Relaxed structures: Fm-3m Au(100) on Pm-3m TiRe(100)

9 cells of Au(100) on 8 of TiRe(100), with [01-1] along [011]; the film is strained by +0.4% and +0.4% in the plane and −0.7% along its normal. The learned potential PET-MAD placed the film on the substrate, for up to three pairs of terminations. DFT then relaxed up to 6 Å on each side of the interface, with the rest of the substrate held and the rest of the film rigid, and the same atoms of each slab alone.

The interface (Au54Re32Ti32), relaxed in r2SCAN+rVV10:
118
Lattice="6.1938 6.1938 0 -6.1938 6.1938 0 0 0 38.4" pbc="T T F"
Ti -3.094 3.098 7.535
Ti 0.002 3.098 7.535
Ti -6.191 6.195 7.535
Ti -3.094 6.195 7.535
Ti 0.002 6.195 7.535
Ti 3.099 6.195 7.535
Ti -3.094 9.292 7.535
Ti 0.002 9.292 7.535
Re -1.548 1.548 8.898
Re 1.549 1.548 8.898
Re -4.645 4.645 8.898
Re -1.548 4.645 8.898
Re 1.549 4.645 8.898
Re 4.646 4.645 8.898
Re -1.548 7.742 8.898
Re 1.549 7.742 8.898
Ti 0.002 0.004 10.539
Ti -3.095 3.101 10.539
Ti 0.002 3.101 10.539
Ti 3.099 3.101 10.539
Ti -3.095 6.198 10.539
Ti 0.002 6.198 10.539
Ti 3.099 6.198 10.539
Ti 0.002 9.294 10.539
Re -1.548 1.549 12.065
Re 1.549 1.549 12.065
Re -4.645 4.646 12.065
Re -1.548 4.646 12.065
Re 1.549 4.646 12.065
Re 4.646 4.646 12.065
Re -1.548 7.743 12.065
Re 1.549 7.743 12.065
Ti 0.001 3.096 13.623
Ti 3.098 3.104 13.577
Ti -3.097 6.193 13.588
Ti 0.016 6.193 13.637
Ti 3.096 6.193 13.648
Ti 6.179 6.193 13.636
Ti 0 9.29 13.624
Ti 3.098 9.283 13.577
Re 1.511 1.529 15.163
Re -1.51 4.663 15.165
Re 1.535 4.674 15.228
Re 4.661 4.676 15.227
Re -1.51 7.723 15.165
Re 1.535 7.712 15.228
Re 4.661 7.711 15.227
Re 1.511 10.858 15.163
Ti -3.096 3.121 16.456
Ti -3.095 6.193 16.549
Ti -3.096 9.266 16.456
Ti 0.004 3.096 16.698
Ti 0.004 9.29 16.698
Ti 0.004 6.193 16.821
Ti 3.095 6.193 16.808
Ti 6.183 6.193 16.823
Re -1.865 4.529 18.246
Re -4.339 4.554 18.248
Re -4.34 7.832 18.247
Re -1.866 7.859 18.246
Re -1.83 1.982 18.364
Re 1.863 4.18 18.385
Re 1.863 8.206 18.385
Re -1.83 10.406 18.363
Au 0.301 6.194 19.507
Au 5.918 6.194 19.548
Au -3.078 6.193 20.251
Au 1.107 2.266 20.698
Au -1.034 3.939 20.682
Au 3.132 4.679 20.731
Au 3.131 7.714 20.733
Au -1.035 8.448 20.682
Au 1.106 10.122 20.698
Au -5.081 6.194 22.475
Au -1.048 6.194 22.471
Au -3.058 4.12 22.602
Au -3.057 8.269 22.602
Au -0.98 1.961 22.663
Au 1.048 4.244 22.666
Au 1.047 8.145 22.667
Au -0.98 10.428 22.663
Au 3.134 6.195 22.961
Au 1.083 2.061 24.644
Au -1.01 4.135 24.646
Au -3.063 6.194 24.638
Au -1.01 8.254 24.647
Au 1.083 10.328 24.644
Au 3.133 4.071 24.724
Au 0.989 6.194 24.733
Au 5.279 6.194 24.729
Au 3.134 8.319 24.724
Au -0.996 2.065 26.713
Au -3.061 4.129 26.713
Au 1.068 4.129 26.713
Au -5.125 6.194 26.713
Au -0.996 6.194 26.713
Au 3.133 6.194 26.713
Au -3.061 8.258 26.713
Au 1.068 8.258 26.713
Au -0.996 10.323 26.713
Au 1.063 2.057 28.762
Au -1.002 4.121 28.762
Au 3.127 4.121 28.762
Au -3.066 6.186 28.762
Au 1.063 6.186 28.762
Au 5.192 6.186 28.762
Au -1.002 8.251 28.762
Au 3.127 8.251 28.762
Au 1.063 10.315 28.762
Au -1.001 2.057 30.782
Au -3.066 4.122 30.782
Au 1.064 4.122 30.782
Au -5.13 6.186 30.782
Au -1.001 6.186 30.782
Au 3.128 6.186 30.782
Au -3.066 8.251 30.782
Au 1.064 8.251 30.782
Au -1.001 10.315 30.782

The strained slab of Fm-3m Au(100) alone (Au54), relaxed in r2SCAN+rVV10:
54
Lattice="6.1938 6.1938 0 -6.1938 6.1938 0 0 0 24" pbc="T T F"
Au 1.076 2.067 7.013
Au -0.989 4.131 7.013
Au 3.14 4.132 7.013
Au -3.053 6.196 7.013
Au 1.076 6.196 7.013
Au 5.205 6.197 7.013
Au -0.989 8.261 7.013
Au 3.14 8.261 7.013
Au 1.076 10.325 7.013
Au -0.989 2.067 8.984
Au -3.054 4.131 8.984
Au 1.075 4.131 8.984
Au -5.118 6.196 8.984
Au -0.989 6.196 8.984
Au 3.14 6.196 8.984
Au -3.054 8.261 8.984
Au 1.075 8.261 8.984
Au -0.989 10.325 8.983
Au 1.074 2.067 11
Au -0.99 4.131 11
Au 3.139 4.131 11
Au -3.055 6.196 11
Au 1.074 6.196 11
Au 5.203 6.196 11
Au -0.99 8.261 11
Au 3.139 8.26 11
Au 1.074 10.325 11
Au -0.992 2.066 13.02
Au -3.056 4.13 13.02
Au 1.073 4.13 13.02
Au -5.121 6.195 13.02
Au -0.992 6.195 13.02
Au 3.138 6.195 13.02
Au -3.056 8.259 13.02
Au 1.073 8.259 13.02
Au -0.992 10.324 13.02
Au 1.067 2.058 15.07
Au -0.997 4.122 15.07
Au 3.132 4.122 15.07
Au -3.062 6.187 15.07
Au 1.067 6.187 15.07
Au 5.197 6.187 15.07
Au -0.997 8.252 15.07
Au 3.132 8.252 15.07
Au 1.067 10.316 15.07
Au -0.996 2.058 17.09
Au -3.061 4.123 17.09
Au 1.068 4.123 17.09
Au -5.126 6.187 17.09
Au -0.996 6.187 17.09
Au 3.133 6.187 17.09
Au -3.061 8.252 17.09
Au 1.068 8.252 17.09
Au -0.996 10.316 17.09

The interface (Au54Re32Ti32), relaxed in r2SCAN+rVV10:
118
Lattice="6.1938 6.1938 0 -6.1938 6.1938 0 0 0 38.4" pbc="T T F"
Re -1.545 1.552 7.637
Re 1.552 1.552 7.637
Re -4.642 4.649 7.637
Re -1.545 4.649 7.637
Re 1.552 4.649 7.637
Re 4.649 4.649 7.637
Re -1.545 7.746 7.637
Re 1.552 7.746 7.637
Ti 0.001 0.002 9.008
Ti -3.096 3.099 9.008
Ti 0.001 3.099 9.008
Ti 3.098 3.099 9.008
Ti -3.096 6.196 9.008
Ti 0.001 6.196 9.008
Ti 3.098 6.196 9.008
Ti 0.001 9.293 9.008
Re -1.55 1.55 10.549
Re 1.547 1.55 10.549
Re -4.646 4.647 10.549
Re -1.55 4.647 10.549
Re 1.547 4.647 10.549
Re 4.644 4.647 10.549
Re -1.55 7.744 10.549
Re 1.547 7.744 10.549
Ti -0.002 0.002 12.103
Ti -3.098 3.098 12.103
Ti -0.002 3.098 12.103
Ti 3.095 3.099 12.103
Ti -3.098 6.195 12.103
Ti -0.002 6.195 12.103
Ti 3.095 6.195 12.103
Ti -0.002 9.292 12.103
Re -1.549 1.549 13.646
Re 1.546 1.549 13.646
Re -4.648 4.65 13.647
Re -1.55 4.646 13.636
Re 1.548 4.646 13.636
Re 4.645 4.649 13.646
Re -1.549 7.745 13.636
Re 1.547 7.745 13.636
Ti -0.001 0.003 15.222
Ti -3.098 3.099 15.177
Ti -0.001 3.092 15.19
Ti 3.096 3.099 15.177
Ti -3.105 6.196 15.19
Ti -0.001 6.196 15.194
Ti 3.103 6.196 15.19
Ti -0.001 9.301 15.19
Re -1.544 1.546 16.801
Re 1.543 1.546 16.801
Re -4.651 4.654 16.801
Re -1.539 4.658 16.766
Re 1.538 4.658 16.766
Re 4.65 4.654 16.801
Re -1.539 7.735 16.766
Re 1.538 7.735 16.766
Ti -3.097 3.1 18.129
Ti 3.097 3.1 18.129
Ti 0 3.135 18.197
Ti -3.062 6.197 18.197
Ti 3.062 6.197 18.197
Ti 0 9.259 18.198
Ti 0 0.004 18.272
Ti 0 6.197 18.295
Au -1.854 1.863 20.055
Au 1.858 1.862 20.057
Au -4.335 4.343 20.055
Au 4.339 4.343 20.054
Au 0.005 4.214 20.546
Au -1.984 6.202 20.546
Au 1.991 6.202 20.549
Au 0.005 8.189 20.549
Au 0.002 0.006 20.907
Au -2.133 4.065 22.366
Au 2.127 4.074 22.383
Au -2.126 8.327 22.379
Au 2.12 8.318 22.395
Au 0 2.171 22.547
Au -4.027 6.199 22.547
Au 4.032 6.199 22.549
Au 0 10.23 22.549
Au -0.001 6.197 22.662
Au 0.001 0.006 24.504
Au -2.078 2.086 24.515
Au 2.08 2.084 24.514
Au -4.112 4.121 24.515
Au -0.001 4.131 24.541
Au 4.115 4.119 24.515
Au -2.068 6.197 24.54
Au 2.069 6.197 24.543
Au -0.002 8.267 24.542
Au 0 2.069 26.539
Au -2.065 4.133 26.539
Au 2.064 4.133 26.539
Au -4.129 6.198 26.539
Au 0 6.198 26.539
Au 4.129 6.198 26.539
Au -2.065 8.263 26.539
Au 2.064 8.263 26.539
Au 0 10.327 26.539
Au 2.059 2.061 28.589
Au -0.006 4.125 28.589
Au 4.123 4.125 28.589
Au -2.07 6.19 28.589
Au 2.059 6.19 28.589
Au 6.188 6.19 28.589
Au -0.006 8.255 28.589
Au 4.123 8.255 28.589
Au 2.059 10.319 28.589
Au -0.005 2.061 30.608
Au -2.07 4.126 30.608
Au 2.06 4.126 30.608
Au -4.134 6.19 30.608
Au -0.005 6.19 30.608
Au 4.124 6.19 30.608
Au -2.07 8.255 30.608
Au 2.06 8.255 30.608
Au -0.005 10.319 30.608
